Relaxed structures from a DFT study of these cases:
- W on Ga's site with added H near the interface of amorphous Al2O3 on amorphous InGaZnO4
- W on Ga's site near the interface of amorphous Al2O3 on amorphous InGaZnO4

They can include metastable forms and reference structures, such as a clean host or a free molecule. Learned potentials proposed many of the starting structures, and made any amorphous part.

A periodic cell (Al52Ga19HIn20O158WZn20, charge +4), relaxed in HSE06:
271
Lattice="11 0 0 0 11 0 0 0 25.6374" pbc="T T T"
Ga 8.308 3.72 0.307
O 7.579 9.396 0.284
O 0.239 9.857 0.258
Zn 6.976 0.213 0.442
Zn 3.537 0.539 0.519
In 2.599 3.869 0.498
O 5.654 7.221 0.793
Ga 5.711 5.292 1.039
In 10.925 6.054 1.124
In 3.477 7.364 1.144
In 9.411 8.958 1.086
O 5.895 3.173 1.153
O 8.974 5.246 1.202
O 1.344 7.647 1.185
O 3.862 5.284 1.383
O 3.361 9.801 1.426
O 3.104 2.098 1.645
O 9.102 2.564 1.558
Zn 0.014 2.83 1.62
O 0.461 0.905 1.737
Zn 1.508 9.598 1.766
O 6.01 0.23 2.218
O 0.942 4.411 2.249
Ga 5.914 2.029 2.504
O 9.802 7.436 2.611
O 8.949 10.348 2.648
O 6.37 5.476 2.854
In 4.61 9.804 3.008
Ga 10.492 0.195 3.085
Zn 8.536 5.756 3.077
O 4.093 7.742 3.229
Ga 2.96 1.861 3.426
Zn 8.852 2.77 3.417
O 0.609 9.677 3.533
O 4.691 2.546 3.829
Zn 4.934 4.569 3.832
O 7.196 1.97 3.866
Ga 1.504 4.813 3.949
O 1.329 6.692 3.974
Ga 10.986 7.909 3.952
In 6.037 7.206 4.117
In 7.516 10.796 4.146
O 3.323 0.124 4.22
O 6.167 9.248 4.212
O 9.366 4.367 4.311
O 1.732 2.685 4.444
O 10.075 1.296 4.479
O 3.253 4.942 4.63
Zn 3.062 7.088 4.829
O 7.872 6.695 4.982
Zn 1.771 10.236 5.011
Ga 5.867 2.34 5.391
Zn 10.789 2.991 5.428
O 6.202 4.13 5.508
O 6.341 0.625 5.826
O 0.842 4.607 5.762
O 4.834 6.761 5.826
O 10.668 7.997 5.779
Zn 4.321 0.212 5.932
O 8.482 10.039 5.925
In 8.241 4.698 6.025
O 2.401 8.708 6.078
In 2.706 3.586 6.264
O 4.215 2.065 6.502
In 8.651 7.984 6.544
In 9.817 0.53 6.554
Zn 0.135 6.13 6.577
O 0.635 10.54 6.579
O 9.255 2.615 6.697
Zn 5.517 5.05 7.144
O 1.18 2.397 7.35
O 9.348 6.064 7.275
O 4.778 10.055 7.324
H 1.424 1.465 7.445
In 4.81 7.965 7.423
W 1.004 8.776 7.46
In 6.951 10.605 7.643
O 1.417 7.063 7.743
O 6.995 8.452 7.82
O 3.909 4.171 7.874
O 7.323 4.387 7.954
O 10.276 8.666 8.311
O 8.773 0.413 8.392
Ga 4.493 2.469 8.496
O 6.179 1.67 8.588
In 8.126 2.533 8.553
O 5.446 6.322 8.659
O 1.819 9.503 8.861
Zn 8.632 5.435 9
Ga 4.447 10.342 9.149
O 3.58 0.931 9.269
In 0.449 2.933 9.299
O 4.245 8.534 9.411
O 9.575 3.747 9.604
O 0.344 0.924 9.717
O 6.23 10.248 9.812
Ga 4.602 5.316 9.961
In 6.409 8.014 9.954
O 1.895 4.03 10.098
Ga 10.087 7.937 10.062
O 4.647 3.463 10.245
O 8.436 7.02 10.161
Zn 2.38 8.082 10.261
Zn 2.038 0.194 10.399
In 9.589 0.248 10.487
Zn 6.248 1.155 10.584
O 8.098 1.701 10.642
O 0.614 7.133 10.606
O 3.276 6.394 10.793
Ga 3.099 3.096 11.243
O 9.753 9.359 11.238
O 5.846 6.24 11.272
O 2.847 9.682 11.598
O 2.281 1.569 11.748
In 1.313 5.417 11.664
In 9.159 3.005 11.839
Zn 7.778 6.372 12.023
Ga 4.41 7.131 12.109
O 5.239 1.192 12.209
O 10.973 3.785 12.239
O 5.597 8.611 12.203
O 10.154 1.087 12.539
O 3.003 4.365 12.527
O 8.114 4.623 12.479
Zn 4.761 10.362 12.49
Ga 0.967 1.359 12.996
O 8.197 7.927 13.149
Ga 9.77 8.986 13.08
Ga 2.172 9.191 13.288
O 3.265 7.485 13.435
O 0.485 8.324 13.441
Ga 6 1.966 13.682
O 7.85 2.217 13.75
O 0.641 5.676 13.661
O 5.865 3.794 13.932
Ga 6.621 8.603 13.856
O 1.452 10.84 13.909
Zn 4.028 4.331 14.039
Al 0.042 4.089 14.076
Al 7.699 4.128 14.116
O 6.22 10.358 14.136
O 0.945 2.587 14.307
O 9.462 10.012 14.556
Al 0.589 7.046 14.679
In 9.293 1.092 14.819
O 9.411 3.914 14.845
O 7.396 5.669 15.039
O 3.08 9.327 15.018
Al 3.612 7.612 15.319
O 5.69 7.715 15.259
O 5.337 1.546 15.407
O 4.096 5.81 15.387
O 10.129 7.301 15.599
Al 1.929 10.524 15.646
O 3.12 3.519 15.735
O 1.946 6.879 15.734
Al 6.169 0.024 15.767
Al 5.793 5.84 15.885
Al 1.334 2.573 16.069
O 0.677 4.334 16.052
Al 2.383 5.16 16.128
Al 8.566 6.57 16.096
Al 9.792 9.053 16.058
O 7.832 0.367 16.262
O 2.252 1.101 16.277
O 8.137 8.351 16.334
O 0.436 9.74 16.342
O 10.494 1.945 16.398
Al 4.61 2.832 16.455
Al 9.764 3.628 16.672
O 5.729 4.204 16.764
O 5.492 9.829 16.843
Al 6.493 8.322 16.983
O 8.043 2.869 17.234
O 8.893 5.2 17.195
O 3.918 7.739 17.294
O 6.664 6.491 17.376
Al 7.258 4.383 17.638
O 2.693 10.234 17.633
Al 7.891 1.222 17.81
O 4.262 2.031 17.946
O 2.493 5.275 17.873
Al 4.142 9.375 17.874
O 1.506 2.646 18.031
Al 2.607 1.121 18.133
Al 0.947 9.641 18.055
Al 2.71 6.944 18.36
O 10.296 3.563 18.483
O 10.156 9.149 18.521
O 6.459 0.612 18.647
O 1.352 8.019 18.561
Al 10.874 1.852 18.698
Al 1.127 4.363 18.662
O 6.724 8.565 18.749
O 0.86 0.26 18.82
O 9.321 0.876 18.767
O 0.096 5.804 18.876
Al 9.437 5.113 19.212
Al 7.191 6.852 19.184
O 7.44 4.813 19.337
O 8.929 6.895 19.333
Al 10.681 7.497 19.274
Al 5.097 1.584 19.481
O 4.518 9.399 19.647
Al 9.456 10.342 19.642
Al 6.353 10.035 19.811
O 3.32 0.939 19.863
O 3.437 6.79 19.959
O 1.863 4.283 20.35
O 5.936 6.449 20.384
O 0.447 1.95 20.451
O 5.972 2.866 20.46
O 7.974 10.231 20.507
Al 0.955 0.216 20.71
Al 6.141 4.679 20.805
Al 4.819 7.817 20.764
O 5.549 0.421 20.882
O 9.769 4.748 20.927
O 2.071 9.789 20.867
Al 3.737 10.542 20.923
O 0.105 7.514 20.999
Al 2.932 5.519 21.073
O 10.432 10.372 21.064
Al 1.292 3.035 21.48
O 6.162 8.855 21.476
O 4.362 4.634 21.674
Al 6.598 1.716 21.811
Al 0.036 5.823 21.799
Al 1.661 8.189 21.779
O 3.594 8.2 22.061
Al 7.59 9.648 22.126
O 8.273 2.379 22.243
O 1.79 6.291 22.171
O 7.19 4.885 22.312
Al 8.889 4.237 22.385
O 0.96 0.493 22.515
O 2.678 2.481 22.51
O 0.396 3.974 22.64
O 3.844 10.946 22.731
Al 4.133 3.395 22.918
Al 10.598 10.234 22.851
O 6.982 0.12 23.006
O 9.043 9.079 22.987
O 5.617 2.454 23.117
O 9.758 5.952 23.077
Al 2.438 0.858 23.266
O 0.754 8.862 23.289
Al 6.59 5.759 23.726
Al 4.108 7.884 23.692
Al 5.334 10.794 23.671
Al 8.726 1.739 23.838
O 5.039 6.447 23.776
Al 9.252 7.467 23.758
O 9.988 0.519 24.186
O 9.325 3.544 24.236
O 7.573 7.157 24.247
Al 0.117 3.881 24.332
O 5.327 9.121 24.283
O 4.063 3.454 24.701
O 2.786 7.958 24.827
O 2.099 0.481 24.911
Al 5.724 2.625 24.983
Al 1.015 8.351 25.007
O 7.511 1.946 25.136
O 6.717 4.622 25.129
O 5.205 0.798 25.157
O 10.257 7.601 25.236
Al 6.5 8.182 25.231
O 1.018 5.064 25.26
O 0.599 2.528 25.357
Al 0.413 0.69 25.473

A periodic cell (Al52Ga19HIn20O158WZn20, charge +3, net moment 1 μB), relaxed in HSE06:
271
Lattice="11 0 0 0 11 0 0 0 25.6374" pbc="T T T"
O 0.249 9.861 0.246
Ga 8.305 3.727 0.307
O 7.589 9.406 0.267
Zn 6.982 0.222 0.452
Zn 3.542 0.545 0.53
In 2.597 3.879 0.5
O 5.656 7.22 0.769
Ga 5.711 5.292 1.038
O 5.896 3.175 1.144
In 10.93 6.058 1.129
In 3.483 7.378 1.145
In 9.418 8.963 1.088
O 8.975 5.256 1.188
O 1.347 7.653 1.171
O 3.861 5.297 1.362
O 3.364 9.8 1.42
O 9.101 2.571 1.55
O 3.103 2.109 1.64
Zn 0.012 2.833 1.622
O 0.461 0.907 1.731
Zn 1.51 9.599 1.768
O 5.999 0.241 2.203
O 0.951 4.415 2.234
Ga 5.912 2.039 2.505
O 9.809 7.44 2.605
O 8.949 10.362 2.63
O 6.373 5.476 2.842
In 4.604 9.817 3.019
Ga 10.497 0.196 3.086
Zn 8.539 5.758 3.076
O 4.095 7.749 3.223
Ga 2.957 1.875 3.425
Zn 8.862 2.765 3.42
O 0.609 9.675 3.53
O 4.69 2.556 3.828
O 7.197 1.977 3.861
Zn 4.949 4.58 3.854
Ga 1.502 4.81 3.947
O 1.33 6.691 3.956
Ga 10.985 7.906 3.958
In 6.047 7.21 4.118
In 7.524 10.801 4.148
O 3.312 0.139 4.216
O 6.178 9.252 4.195
O 9.387 4.368 4.299
O 1.727 2.715 4.429
O 10.079 1.302 4.473
O 3.255 4.954 4.625
Zn 3.064 7.088 4.822
O 7.889 6.69 4.968
Zn 1.774 10.231 5.013
Ga 5.872 2.346 5.393
Zn 10.8 2.998 5.429
O 6.209 4.137 5.505
O 6.332 0.626 5.821
O 0.851 4.621 5.774
O 4.843 6.758 5.823
O 10.674 7.998 5.786
Zn 4.309 0.231 5.936
O 8.488 10.043 5.922
In 8.256 4.697 6.021
O 2.402 8.702 6.08
In 2.715 3.614 6.272
O 4.213 2.087 6.506
In 8.643 7.985 6.539
In 9.819 0.535 6.556
Zn 0.139 6.136 6.598
O 0.643 10.543 6.582
O 9.265 2.631 6.703
Zn 5.529 5.069 7.142
O 1.194 2.393 7.333
O 9.35 6.07 7.281
O 4.764 10.068 7.325
H 1.445 1.462 7.422
In 4.785 7.975 7.415
W 1 8.781 7.466
In 6.944 10.608 7.641
O 1.429 7.072 7.759
O 6.984 8.46 7.814
O 3.918 4.194 7.893
O 7.319 4.394 7.955
O 10.275 8.666 8.316
O 8.767 0.416 8.397
Ga 4.488 2.476 8.499
O 6.171 1.673 8.59
In 8.117 2.536 8.551
O 5.442 6.338 8.665
O 1.804 9.517 8.871
Zn 8.627 5.438 9
Ga 4.435 10.351 9.149
O 3.563 0.943 9.271
In 0.435 2.928 9.266
O 4.223 8.541 9.412
O 9.568 3.749 9.616
O 0.33 0.932 9.745
O 6.21 10.254 9.826
Ga 4.589 5.308 9.944
In 6.403 8.011 9.938
O 1.882 4.012 10.098
Ga 10.085 7.933 10.063
O 8.436 7.017 10.168
O 4.642 3.456 10.255
Zn 2.377 8.077 10.251
Zn 2.025 0.194 10.396
In 9.567 0.239 10.481
Zn 6.235 1.163 10.583
O 0.613 7.133 10.617
O 8.086 1.702 10.655
O 3.266 6.384 10.794
Ga 3.089 3.083 11.24
O 9.759 9.356 11.246
O 5.833 6.226 11.28
O 2.844 9.68 11.609
In 1.31 5.409 11.658
O 2.285 1.553 11.766
In 9.162 3.018 11.817
Zn 7.759 6.365 12.011
Ga 4.402 7.12 12.108
O 5.231 1.19 12.219
O 10.971 3.786 12.248
O 5.58 8.605 12.216
O 2.989 4.349 12.529
O 8.117 4.623 12.492
Zn 4.744 10.358 12.451
O 10.141 1.096 12.574
Ga 0.961 1.356 13.001
Ga 9.764 8.97 13.079
O 8.191 7.912 13.16
Ga 2.169 9.186 13.291
O 3.261 7.477 13.443
O 0.483 8.317 13.45
Ga 5.995 1.958 13.688
O 0.66 5.665 13.674
O 7.84 2.22 13.771
Ga 6.612 8.601 13.848
O 5.858 3.789 13.947
O 1.442 10.834 13.919
Zn 4.023 4.327 14.031
Al 0.041 4.083 14.073
Al 7.699 4.116 14.121
O 6.234 10.357 14.14
O 0.949 2.586 14.315
O 9.46 9.999 14.555
Al 0.597 7.038 14.682
In 9.301 1.085 14.799
O 9.416 3.916 14.852
O 3.073 9.319 15.027
O 7.396 5.654 15.053
Al 3.611 7.606 15.318
O 5.692 7.707 15.265
O 5.339 1.538 15.418
O 4.093 5.802 15.39
O 10.134 7.291 15.6
Al 1.922 10.518 15.648
O 3.119 3.512 15.741
O 1.947 6.874 15.748
Al 6.18 0.018 15.766
Al 5.791 5.831 15.887
Al 9.791 9.044 16.047
Al 1.334 2.568 16.074
O 0.678 4.327 16.075
Al 2.384 5.152 16.131
Al 8.572 6.56 16.093
O 7.843 0.36 16.263
O 2.248 1.093 16.284
O 8.143 8.337 16.345
O 10.494 1.939 16.403
O 0.43 9.734 16.352
Al 4.61 2.825 16.457
Al 9.767 3.624 16.673
O 5.725 4.198 16.774
O 5.496 9.824 16.844
Al 6.494 8.313 16.98
O 8.043 2.868 17.237
O 8.896 5.198 17.202
O 3.921 7.735 17.297
O 6.658 6.482 17.383
Al 7.258 4.382 17.638
O 2.692 10.227 17.642
Al 7.896 1.218 17.806
O 4.261 2.024 17.949
O 2.498 5.269 17.877
Al 4.144 9.371 17.871
O 1.508 2.64 18.037
Al 2.607 1.114 18.137
Al 0.946 9.636 18.063
Al 2.712 6.94 18.357
O 10.297 3.559 18.487
O 10.162 9.145 18.541
O 6.463 0.609 18.644
O 1.353 8.012 18.563
Al 10.875 1.849 18.697
Al 1.125 4.361 18.656
O 6.726 8.561 18.747
O 0.86 0.257 18.823
O 9.321 0.875 18.771
O 0.094 5.802 18.874
Al 9.437 5.108 19.213
Al 7.191 6.849 19.183
O 7.442 4.807 19.339
O 8.928 6.891 19.34
Al 10.68 7.493 19.279
Al 5.099 1.577 19.48
O 4.52 9.396 19.644
Al 9.459 10.343 19.649
Al 6.355 10.03 19.808
O 3.319 0.933 19.866
O 3.439 6.788 19.958
O 1.86 4.283 20.347
O 5.936 6.444 20.381
O 0.447 1.949 20.453
O 5.975 2.859 20.456
O 7.974 10.23 20.508
Al 0.957 0.217 20.713
Al 6.141 4.673 20.802
Al 4.821 7.813 20.762
O 5.549 0.415 20.877
O 9.772 4.743 20.928
O 2.067 9.785 20.861
Al 3.736 10.533 20.924
O 0.107 7.509 21.001
Al 2.934 5.516 21.067
O 10.432 10.379 21.071
Al 1.293 3.035 21.478
O 6.167 8.848 21.469
O 4.361 4.625 21.66
Al 6.599 1.709 21.811
Al 0.04 5.818 21.802
Al 1.662 8.188 21.78
O 3.596 8.21 22.055
Al 7.59 9.645 22.126
O 8.273 2.375 22.238
O 1.797 6.292 22.168
O 7.19 4.883 22.306
Al 8.886 4.237 22.385
O 0.969 0.492 22.515
O 2.682 2.482 22.502
O 0.406 3.981 22.639
O 3.846 10.946 22.729
Al 4.135 3.397 22.915
Al 10.601 10.237 22.857
O 6.977 0.118 22.998
O 9.044 9.079 22.984
O 5.618 2.455 23.11
O 9.757 5.953 23.073
Al 2.445 0.863 23.268
O 0.757 8.863 23.285
Al 6.588 5.76 23.719
O 5.033 6.438 23.735
Al 4.112 7.882 23.685
Al 5.333 10.794 23.674
Al 8.732 1.745 23.837
Al 9.252 7.469 23.758
O 9.991 0.522 24.179
O 9.325 3.548 24.224
O 7.57 7.16 24.235
Al 0.116 3.887 24.332
O 5.332 9.117 24.273
O 4.061 3.456 24.694
O 2.79 7.961 24.816
O 2.106 0.494 24.911
Al 5.724 2.627 24.98
Al 1.02 8.353 25.006
O 7.512 1.948 25.128
O 6.716 4.622 25.118
O 5.204 0.801 25.15
O 10.258 7.606 25.23
Al 6.511 8.191 25.229
O 1.016 5.073 25.251
O 0.591 2.531 25.351
Al 0.419 0.694 25.475

A periodic cell (Al52Ga20In20O158Zn20), relaxed in r2SCAN:
270
Lattice="11 0 0 0 11 0 0 0 25.6374" pbc="T T T"
O 7.613 9.427 0.263
O 0.301 9.879 0.264
Ga 8.279 3.673 0.367
In 2.569 3.843 0.525
Zn 6.937 0.21 0.567
Zn 3.624 0.474 0.648
O 5.721 7.116 0.694
Ga 5.713 5.224 1.115
In 10.945 6.064 1.136
In 3.541 7.375 1.101
O 1.377 7.65 1.119
In 9.447 9.009 1.114
O 5.941 3.149 1.198
O 8.973 5.226 1.17
O 3.857 5.277 1.317
O 3.386 9.721 1.494
O 9.06 2.539 1.635
O 3.138 2.098 1.654
Zn 10.956 2.83 1.708
O 0.469 0.927 1.784
Zn 1.534 9.56 1.821
O 5.774 0.229 2.161
O 0.942 4.402 2.186
Ga 5.84 1.995 2.573
O 9.779 7.414 2.554
O 8.956 10.422 2.617
O 6.426 5.394 2.9
Zn 8.553 5.692 3.08
O 4.303 7.609 3.073
Ga 10.521 0.204 3.167
In 4.495 9.738 3.259
Ga 2.908 1.867 3.442
Zn 8.801 2.686 3.537
O 0.575 9.637 3.518
O 1.362 6.688 3.717
O 7.144 1.84 3.924
O 4.647 2.539 3.892
Ga 1.497 4.805 3.924
Ga 10.963 7.836 3.921
O 6.331 9.192 4.017
Zn 5.035 4.551 4.053
O 3.169 0.173 4.198
In 6.161 7.181 4.182
O 1.638 2.797 4.336
O 9.367 4.332 4.307
In 7.596 10.759 4.271
O 10.072 1.326 4.529
Zn 3.158 6.978 4.532
O 3.256 4.935 4.578
O 8.006 6.676 5.013
Zn 1.736 9.966 5.1
O 3.225 8.792 5.371
Ga 5.729 2.173 5.495
Zn 10.697 3.181 5.546
O 6.218 3.95 5.613
O 0.856 4.813 5.749
O 10.733 7.968 5.697
O 6.114 0.392 5.828
O 4.969 6.606 5.804
O 8.642 10.135 5.965
In 8.26 4.772 6.089
Zn 4.066 10.968 6.064
In 2.521 3.455 6.254
O 4.042 1.89 6.502
In 8.842 8.064 6.644
O 0.783 10.54 6.639
In 10.001 0.662 6.683
O 9.033 2.716 6.672
Zn 0.431 6.407 6.72
O 0.792 2.418 7.088
Zn 5.449 5.085 7.125
In 4 7.832 7.212
O 9.56 6.068 7.337
O 4.522 9.853 7.546
O 1.851 7.513 7.675
In 6.819 10.585 7.699
O 3.8 4.104 7.755
O 7.133 8.495 7.785
Ga 0.881 9.184 7.85
O 7.266 4.602 8.027
O 8.667 0.499 8.371
Ga 4.377 2.45 8.433
O 10.172 8.766 8.434
O 6.103 1.75 8.463
In 7.992 2.633 8.537
O 5.03 6.394 8.528
In 0.344 2.98 9.007
Zn 8.723 5.503 9.013
O 1.964 9.626 9.304
O 3.592 1 9.406
Ga 4.147 10.192 9.356
O 9.5 3.773 9.626
In 6.33 7.918 9.634
O 0.094 1.029 9.652
Zn 2.109 7.646 9.731
O 4.244 8.414 9.844
O 6.083 10.318 9.768
O 1.815 3.878 10.044
Ga 4.499 5.37 10.02
Ga 9.969 7.939 10.069
Zn 1.803 0.312 10.186
O 4.591 3.499 10.2
O 8.324 7.038 10.165
In 9.389 0.224 10.415
Zn 6.066 1.184 10.486
O 0.393 6.893 10.471
O 7.94 1.734 10.662
O 3.066 6.337 10.822
O 5.705 6.348 11.147
Ga 3.061 2.933 11.151
O 9.734 9.377 11.269
In 1.285 5.302 11.616
O 2.168 1.43 11.696
In 9.113 3.05 11.742
Ga 4.207 7.738 11.748
Zn 7.558 6.421 11.948
O 3.282 9.657 11.9
O 5.209 1.319 12.224
O 5.806 8.663 12.219
O 10.923 3.752 12.271
O 2.899 4.128 12.521
O 8.123 4.71 12.465
O 10.064 1.092 12.597
Zn 4.946 10.442 12.581
Ga 0.901 1.319 12.983
Ga 9.785 8.949 13.073
O 8.273 7.823 13.245
Ga 2.253 9.202 13.328
O 3.354 7.462 13.409
O 0.537 8.307 13.395
Ga 5.964 2.105 13.667
Zn 4.109 4.681 13.744
O 0.741 5.613 13.68
O 7.815 2.302 13.793
Ga 6.672 8.567 13.846
O 5.862 3.933 13.937
O 1.407 10.814 13.94
Al 0.042 4.059 14.059
Al 7.733 4.183 14.093
O 6.31 10.351 14.17
O 0.893 2.532 14.332
O 9.488 9.998 14.549
Al 0.66 7.03 14.622
In 9.311 1.112 14.761
O 9.431 3.956 14.865
O 7.431 5.672 15.086
O 3.085 9.316 15.097
Al 3.658 7.601 15.254
O 5.732 7.71 15.299
O 5.354 1.581 15.395
O 4.122 5.789 15.369
O 10.206 7.294 15.567
Al 1.908 10.516 15.65
O 1.988 6.872 15.724
Al 6.205 0.06 15.76
O 3.078 3.501 15.767
Al 5.815 5.832 15.892
Al 9.829 9.041 16.014
Al 1.374 2.574 16.072
O 0.67 4.322 16.11
Al 2.404 5.141 16.105
Al 8.657 6.557 16.057
O 7.873 0.388 16.263
O 2.255 1.076 16.303
Al 4.592 2.856 16.429
O 8.204 8.314 16.379
O 0.439 9.737 16.395
O 10.505 1.94 16.452
Al 9.806 3.645 16.68
O 5.733 4.204 16.783
O 5.535 9.848 16.848
Al 6.529 8.314 16.975
O 8.933 5.227 17.219
O 8.065 2.896 17.252
O 3.963 7.729 17.306
O 6.653 6.473 17.422
Al 7.274 4.414 17.638
O 2.716 10.232 17.699
Al 7.928 1.242 17.807
O 4.288 2.023 17.935
O 2.519 5.275 17.865
Al 4.174 9.373 17.858
Al 2.631 1.116 18.148
O 1.534 2.639 18.061
Al 0.973 9.637 18.104
Al 2.749 6.94 18.35
O 10.318 3.568 18.51
O 6.496 0.618 18.648
O 1.382 8.002 18.574
O 10.203 9.151 18.622
Al 10.894 1.853 18.691
Al 1.149 4.365 18.652
O 6.772 8.578 18.748
O 9.334 0.888 18.801
O 0.872 0.265 18.851
O 0.117 5.806 18.898
Al 9.459 5.105 19.237
Al 7.217 6.859 19.189
Al 10.706 7.495 19.31
O 7.478 4.801 19.352
O 8.952 6.893 19.386
Al 5.127 1.586 19.474
O 4.551 9.396 19.645
Al 9.482 10.363 19.688
Al 6.383 10.038 19.807
O 3.344 0.95 19.882
O 3.466 6.781 19.961
O 1.881 4.284 20.354
O 5.961 6.442 20.382
O 0.458 1.959 20.474
O 6.014 2.853 20.456
O 7.991 10.24 20.532
Al 0.976 0.235 20.744
Al 6.173 4.669 20.807
Al 4.846 7.811 20.763
O 5.569 0.411 20.877
O 2.08 9.793 20.861
Al 3.759 10.536 20.934
O 9.797 4.733 20.953
O 0.134 7.506 21.032
Al 2.963 5.508 21.071
O 10.445 10.412 21.119
Al 1.322 3.035 21.495
O 6.195 8.834 21.478
O 4.388 4.6 21.639
Al 6.619 1.696 21.825
Al 0.073 5.806 21.835
Al 1.689 8.197 21.799
O 3.62 8.236 22.044
Al 7.609 9.636 22.146
O 1.838 6.289 22.183
O 8.299 2.35 22.254
O 7.217 4.872 22.314
Al 8.906 4.214 22.409
O 2.716 2.48 22.51
O 1.02 0.497 22.552
O 0.436 3.975 22.663
O 3.875 10.939 22.745
Al 4.162 3.403 22.934
Al 10.629 10.255 22.901
O 6.989 0.109 23.008
O 9.067 9.076 23
O 5.649 2.464 23.117
O 9.788 5.947 23.099
Al 2.493 0.874 23.323
O 0.787 8.875 23.297
O 5.036 6.398 23.631
Al 6.595 5.731 23.744
Al 4.154 7.865 23.666
Al 5.356 10.777 23.71
Al 9.269 7.463 23.776
Al 8.748 1.729 23.871
O 10.025 0.522 24.209
O 9.333 3.529 24.236
O 7.585 7.14 24.228
O 5.374 9.088 24.281
Al 0.118 3.89 24.359
O 4.068 3.439 24.708
O 2.829 7.976 24.779
O 2.173 0.521 24.977
Al 5.739 2.631 25.008
Al 1.053 8.358 25.021
O 6.698 4.556 25.109
O 5.21 0.803 25.151
O 7.527 1.917 25.161
O 1.024 5.106 25.22
O 10.267 7.635 25.236
Al 6.564 8.181 25.254
O 0.599 2.546 25.396
Al 0.478 0.708 25.546
